Relaxed structures from a DFT study of Ag at the Σ19 (331)[1-10] symmetric tilt grain boundary in fcc Cu

They can include metastable forms and reference structures, such as a clean host or a free molecule. Learned potentials proposed many of the starting structures, and made any amorphous part.

A slab (AgCu223), relaxed in r2SCAN with the first 40 atoms held:
224
Lattice="10.1135 0 0 5.0567 11.0209 0 0 0 35.09" pbc="T T F"
Cu 2.552 3.727 16.193
Cu 5.08 3.727 16.193
Cu 7.609 3.727 16.193
Cu 10.136 3.727 16.193
Cu 6.344 9.017 16.222
Cu 8.873 9.017 16.222
Cu 11.401 9.017 16.222
Cu 13.929 9.017 16.222
Cu 5.08 7.002 16.866
Cu 7.609 7.002 16.866
Cu 10.136 7.002 16.866
Cu 12.665 7.002 16.866
Cu 1.288 1.802 16.977
Cu 3.816 1.802 16.977
Cu 6.344 1.802 16.977
Cu 8.873 1.802 16.977
Cu 3.816 5.092 17.889
Cu 6.344 5.092 17.889
Cu 8.873 5.092 17.889
Cu 11.401 5.092 17.889
Cu 6.344 10.6 18.014
Cu 8.873 10.6 18.014
Cu 11.401 10.6 18.014
Cu 13.929 10.6 18.014
Cu 3.816 7.354 18.901
Cu 6.344 7.354 18.901
Cu 8.873 7.354 18.901
Cu 11.401 7.354 18.901
Cu 2.552 1.525 19.023
Cu 5.08 1.525 19.023
Cu 7.609 1.525 19.023
Cu 10.136 1.525 19.023
Cu 3.816 3.534 19.698
Cu 6.344 3.534 19.698
Cu 8.873 3.534 19.698
Cu 11.401 3.534 19.698
Cu 5.08 9.261 19.727
Cu 7.609 9.261 19.727
Cu 10.136 9.261 19.727
Cu 12.665 9.261 19.727
Cu 10.106 6.014 6.448
Cu 12.703 6.014 6.448
Cu 1.29 0.437 6.477
Cu 3.825 0.405 6.466
Cu 6.347 0.399 6.465
Cu 8.869 0.405 6.465
Cu 5.095 5.963 6.476
Cu 7.601 5.963 6.476
Ag 11.404 3.785 6.783
Cu 3.871 3.927 7.159
Cu 6.348 3.927 7.166
Cu 8.824 3.927 7.159
Cu 5.087 9.434 7.18
Cu 7.607 9.433 7.179
Cu 10.139 9.416 7.173
Cu 12.669 9.417 7.173
Cu 5.092 1.913 7.945
Cu 7.601 1.913 7.945
Cu 2.587 1.879 7.981
Cu 10.105 1.879 7.981
Cu 11.403 7.441 7.97
Cu 3.825 7.451 7.981
Cu 6.346 7.452 7.981
Cu 8.868 7.451 7.981
Cu 2.549 5.359 8.792
Cu 5.082 5.376 8.83
Cu 7.609 5.375 8.83
Cu 10.142 5.359 8.792
Cu 6.346 10.875 8.847
Cu 8.882 10.869 8.841
Cu 11.402 10.877 8.835
Cu 13.922 10.869 8.841
Cu 3.82 3.315 9.613
Cu 6.345 3.314 9.616
Cu 8.871 3.314 9.613
Cu 11.402 3.31 9.591
Cu 5.08 8.855 9.656
Cu 7.61 8.855 9.656
Cu 10.141 8.852 9.651
Cu 12.663 8.852 9.651
Cu 3.813 6.819 10.443
Cu 8.878 6.819 10.443
Cu 11.403 6.812 10.432
Cu 2.554 1.295 10.461
Cu 5.082 1.296 10.454
Cu 7.609 1.296 10.454
Cu 10.137 1.296 10.461
Cu 6.346 6.825 10.452
Cu 2.551 4.754 11.224
Cu 5.082 4.758 11.243
Cu 7.609 4.757 11.243
Cu 10.139 4.754 11.225
Cu 6.346 10.31 11.313
Cu 8.875 10.31 11.31
Cu 11.402 10.312 11.306
Cu 13.93 10.31 11.31
Cu 1.289 2.724 12.082
Cu 3.818 2.723 12.086
Cu 6.345 2.721 12.085
Cu 8.873 2.722 12.086
Cu 5.079 8.29 12.103
Cu 7.611 8.29 12.103
Cu 10.14 8.289 12.098
Cu 12.664 8.289 12.098
Cu 11.402 6.214 12.85
Cu 3.815 6.216 12.855
Cu 6.345 6.218 12.861
Cu 8.875 6.216 12.856
Cu 2.553 0.719 12.974
Cu 5.081 0.718 12.973
Cu 7.61 0.718 12.972
Cu 10.138 0.719 12.974
Cu 2.553 4.171 13.683
Cu 5.082 4.17 13.689
Cu 7.61 4.17 13.689
Cu 10.139 4.171 13.683
Cu 6.346 9.751 13.809
Cu 8.875 9.751 13.808
Cu 11.403 9.752 13.806
Cu 13.93 9.752 13.808
Cu 5.082 7.678 14.488
Cu 7.613 7.678 14.488
Cu 10.141 7.678 14.485
Cu 12.668 7.677 14.485
Cu 1.291 2.163 14.574
Cu 3.819 2.161 14.576
Cu 6.348 2.16 14.575
Cu 8.876 2.161 14.576
Cu 3.818 5.634 15.27
Cu 6.347 5.635 15.272
Cu 8.875 5.635 15.27
Cu 11.403 5.635 15.268
Cu 2.553 0.104 15.59
Cu 5.081 0.103 15.591
Cu 7.609 0.103 15.591
Cu 10.138 0.104 15.59
Cu 5.08 5.649 20.299
Cu 7.608 5.649 20.299
Cu 10.137 5.649 20.299
Cu 12.665 5.649 20.298
Cu 1.288 0.157 20.625
Cu 3.817 0.157 20.625
Cu 6.345 0.157 20.625
Cu 8.874 0.157 20.625
Cu 3.814 7.695 21.32
Cu 6.342 7.694 21.32
Cu 8.871 7.695 21.32
Cu 11.399 7.695 21.32
Cu 2.551 2.192 21.416
Cu 5.079 2.192 21.416
Cu 7.607 2.192 21.416
Cu 10.136 2.192 21.416
Cu 3.813 4.27 22.095
Cu 6.342 4.27 22.095
Cu 8.87 4.27 22.095
Cu 11.399 4.27 22.095
Cu 5.078 9.709 22.216
Cu 7.606 9.709 22.216
Cu 10.135 9.71 22.216
Cu 12.663 9.71 22.216
Cu 5.078 6.257 22.921
Cu 7.606 6.257 22.921
Cu 10.135 6.257 22.921
Cu 12.663 6.257 22.921
Cu 1.286 0.733 23.042
Cu 3.814 0.733 23.042
Cu 6.343 0.733 23.042
Cu 8.871 0.733 23.042
Cu 2.551 2.804 23.805
Cu 5.08 2.804 23.805
Cu 7.608 2.804 23.805
Cu 10.136 2.804 23.805
Cu 3.815 8.259 23.816
Cu 6.343 8.259 23.816
Cu 8.872 8.259 23.816
Cu 11.4 8.259 23.816
Cu 3.814 4.83 24.588
Cu 6.343 4.83 24.588
Cu 8.871 4.83 24.588
Cu 11.4 4.83 24.589
Cu 5.079 10.301 24.666
Cu 7.607 10.301 24.666
Cu 10.136 10.301 24.666
Cu 12.664 10.301 24.666
Cu 5.08 6.823 25.437
Cu 7.608 6.824 25.437
Cu 10.136 6.824 25.437
Cu 12.665 6.823 25.437
Cu 1.287 1.327 25.459
Cu 3.815 1.327 25.459
Cu 6.343 1.327 25.459
Cu 8.872 1.327 25.459
Cu 2.551 3.383 26.23
Cu 5.079 3.383 26.23
Cu 7.607 3.383 26.23
Cu 10.136 3.383 26.23
Cu 6.343 8.855 26.265
Cu 8.872 8.856 26.265
Cu 11.4 8.855 26.265
Cu 13.929 8.855 26.265
Cu 3.815 5.426 27.106
Cu 6.344 5.426 27.106
Cu 8.872 5.426 27.106
Cu 11.4 5.426 27.106
Cu 5.08 10.936 27.142
Cu 7.609 10.936 27.143
Cu 10.137 10.936 27.143
Cu 12.665 10.936 27.142
Cu 1.288 1.922 27.896
Cu 3.816 1.922 27.896
Cu 6.344 1.922 27.896
Cu 8.872 1.922 27.897
Cu 5.08 7.402 27.914
Cu 7.608 7.402 27.914
Cu 10.137 7.402 27.914
Cu 12.665 7.402 27.914
Cu 2.552 3.932 28.596
Cu 5.08 3.932 28.596
Cu 7.609 3.932 28.596
Cu 10.137 3.932 28.596
Cu 6.346 9.417 28.616
Cu 8.874 9.418 28.616
Cu 11.402 9.417 28.616
Cu 13.931 9.418 28.616

A slab (AgCu224), relaxed in r2SCAN with the first 40 atoms held:
225
Lattice="10.1135 0 0 5.0567 11.0209 0 0 0 35.09" pbc="T T F"
Cu 2.552 3.727 16.193
Cu 5.08 3.727 16.193
Cu 7.609 3.727 16.193
Cu 10.136 3.727 16.193
Cu 6.344 9.017 16.222
Cu 8.873 9.017 16.222
Cu 11.401 9.017 16.222
Cu 13.929 9.017 16.222
Cu 5.08 7.002 16.866
Cu 7.609 7.002 16.866
Cu 10.136 7.002 16.866
Cu 12.665 7.002 16.866
Cu 1.288 1.802 16.977
Cu 3.816 1.802 16.977
Cu 6.344 1.802 16.977
Cu 8.873 1.802 16.977
Cu 3.816 5.092 17.889
Cu 6.344 5.092 17.889
Cu 8.873 5.092 17.889
Cu 11.401 5.092 17.889
Cu 6.344 10.6 18.014
Cu 8.873 10.6 18.014
Cu 11.401 10.6 18.014
Cu 13.929 10.6 18.014
Cu 3.816 7.354 18.901
Cu 6.344 7.354 18.901
Cu 8.873 7.354 18.901
Cu 11.401 7.354 18.901
Cu 2.552 1.525 19.023
Cu 5.08 1.525 19.023
Cu 7.609 1.525 19.023
Cu 10.136 1.525 19.023
Cu 3.816 3.534 19.698
Cu 6.344 3.534 19.698
Cu 8.873 3.534 19.698
Cu 11.401 3.534 19.698
Cu 5.08 9.261 19.727
Cu 7.609 9.261 19.727
Cu 10.136 9.261 19.727
Cu 12.665 9.261 19.727
Ag 11.406 8.022 5.452
Cu 6.35 0.388 6.45
Cu 10.141 5.916 6.438
Cu 12.673 5.916 6.438
Cu 1.294 0.415 6.467
Cu 3.813 0.418 6.461
Cu 8.887 0.417 6.461
Cu 5.086 5.923 6.466
Cu 7.614 5.923 6.466
Cu 3.821 3.908 7.162
Cu 6.35 3.904 7.158
Cu 8.88 3.908 7.162
Cu 11.407 3.902 7.165
Cu 5.092 9.429 7.181
Cu 7.607 9.429 7.182
Cu 10.119 9.452 7.196
Cu 12.694 9.451 7.196
Cu 5.089 1.906 7.94
Cu 7.609 1.906 7.94
Cu 2.558 1.913 7.95
Cu 10.139 1.913 7.95
Cu 3.827 7.43 7.961
Cu 6.349 7.432 7.958
Cu 8.87 7.43 7.962
Cu 11.405 7.423 7.996
Cu 2.559 5.354 8.82
Cu 5.084 5.362 8.818
Cu 7.612 5.362 8.818
Cu 10.137 5.354 8.82
Cu 6.348 10.887 8.839
Cu 8.876 10.886 8.842
Cu 13.933 10.886 8.842
Cu 11.404 10.891 8.852
Cu 3.822 3.304 9.616
Cu 6.348 3.306 9.611
Cu 8.873 3.303 9.616
Cu 11.404 3.306 9.618
Cu 5.082 8.852 9.639
Cu 7.612 8.852 9.639
Cu 10.139 8.857 9.651
Cu 12.669 8.857 9.651
Cu 3.818 6.819 10.439
Cu 6.347 6.82 10.44
Cu 8.876 6.819 10.44
Cu 11.404 6.818 10.434
Cu 2.555 1.294 10.461
Cu 5.083 1.297 10.464
Cu 7.613 1.297 10.464
Cu 10.14 1.295 10.461
Cu 2.555 4.753 11.242
Cu 5.083 4.756 11.236
Cu 7.612 4.756 11.236
Cu 10.139 4.753 11.242
Cu 6.347 10.307 11.303
Cu 8.876 10.309 11.309
Cu 11.404 10.31 11.316
Cu 13.933 10.309 11.308
Cu 1.29 2.721 12.089
Cu 3.818 2.722 12.09
Cu 6.347 2.723 12.088
Cu 8.876 2.722 12.09
Cu 5.082 8.289 12.093
Cu 7.612 8.289 12.093
Cu 10.14 8.289 12.098
Cu 12.667 8.289 12.098
Cu 3.819 6.217 12.856
Cu 6.347 6.217 12.857
Cu 8.874 6.217 12.856
Cu 11.403 6.218 12.851
Cu 2.554 0.716 12.974
Cu 5.082 0.718 12.976
Cu 7.611 0.717 12.976
Cu 10.14 0.716 12.974
Cu 2.554 4.172 13.69
Cu 5.083 4.173 13.686
Cu 7.611 4.173 13.686
Cu 10.14 4.172 13.69
Cu 6.347 9.749 13.805
Cu 8.875 9.75 13.808
Cu 11.404 9.75 13.81
Cu 13.932 9.75 13.807
Cu 5.084 7.678 14.484
Cu 7.613 7.679 14.484
Cu 10.141 7.678 14.486
Cu 12.669 7.678 14.485
Cu 1.292 2.161 14.576
Cu 3.82 2.161 14.576
Cu 6.349 2.163 14.575
Cu 8.877 2.161 14.576
Cu 3.819 5.635 15.271
Cu 6.347 5.635 15.273
Cu 8.874 5.635 15.272
Cu 11.403 5.636 15.269
Cu 2.553 0.102 15.591
Cu 5.082 0.103 15.591
Cu 7.61 0.103 15.591
Cu 10.139 0.102 15.59
Cu 5.08 5.649 20.299
Cu 7.608 5.649 20.3
Cu 10.136 5.649 20.299
Cu 12.665 5.649 20.299
Cu 1.288 0.157 20.624
Cu 3.817 0.157 20.624
Cu 6.345 0.157 20.624
Cu 8.873 0.157 20.624
Cu 3.814 7.694 21.319
Cu 6.342 7.694 21.319
Cu 8.87 7.694 21.319
Cu 11.399 7.695 21.32
Cu 2.55 2.191 21.416
Cu 5.079 2.191 21.416
Cu 7.607 2.192 21.416
Cu 10.135 2.192 21.416
Cu 3.813 4.269 22.095
Cu 6.342 4.269 22.095
Cu 8.87 4.269 22.095
Cu 11.398 4.269 22.094
Cu 5.078 9.71 22.215
Cu 7.606 9.709 22.215
Cu 10.134 9.709 22.215
Cu 12.663 9.709 22.215
Cu 5.078 6.257 22.921
Cu 7.606 6.257 22.921
Cu 10.134 6.257 22.921
Cu 12.663 6.257 22.921
Cu 1.285 0.733 23.041
Cu 3.814 0.733 23.042
Cu 6.342 0.733 23.041
Cu 8.87 0.733 23.041
Cu 2.55 2.803 23.804
Cu 5.079 2.803 23.804
Cu 7.607 2.803 23.804
Cu 10.136 2.803 23.804
Cu 3.815 8.259 23.815
Cu 6.343 8.259 23.814
Cu 8.871 8.259 23.815
Cu 11.4 8.259 23.815
Cu 3.814 4.83 24.587
Cu 6.342 4.83 24.588
Cu 8.87 4.83 24.587
Cu 11.399 4.83 24.587
Cu 5.078 10.301 24.665
Cu 7.606 10.3 24.665
Cu 10.135 10.3 24.664
Cu 12.663 10.3 24.665
Cu 5.079 6.823 25.436
Cu 7.607 6.823 25.436
Cu 10.135 6.823 25.436
Cu 12.664 6.823 25.436
Cu 1.286 1.326 25.458
Cu 3.815 1.327 25.458
Cu 6.343 1.327 25.458
Cu 8.872 1.326 25.458
Cu 2.55 3.382 26.229
Cu 5.078 3.382 26.229
Cu 7.606 3.382 26.229
Cu 10.135 3.382 26.228
Cu 6.343 8.855 26.263
Cu 8.871 8.855 26.263
Cu 11.399 8.855 26.263
Cu 13.928 8.855 26.263
Cu 3.814 5.425 27.104
Cu 6.343 5.425 27.105
Cu 8.871 5.425 27.104
Cu 11.399 5.425 27.104
Cu 5.079 10.935 27.141
Cu 7.607 10.935 27.141
Cu 10.136 10.935 27.141
Cu 12.664 10.935 27.141
Cu 1.286 1.921 27.895
Cu 3.814 1.921 27.895
Cu 6.343 1.921 27.895
Cu 8.871 1.921 27.895
Cu 5.079 7.401 27.912
Cu 7.607 7.401 27.912
Cu 10.136 7.401 27.911
Cu 12.664 7.401 27.912
Cu 2.551 3.931 28.595
Cu 5.079 3.931 28.595
Cu 7.607 3.931 28.595
Cu 10.136 3.931 28.594
Cu 6.345 9.416 28.614
Cu 8.873 9.416 28.614
Cu 11.401 9.416 28.614
Cu 13.93 9.416 28.614
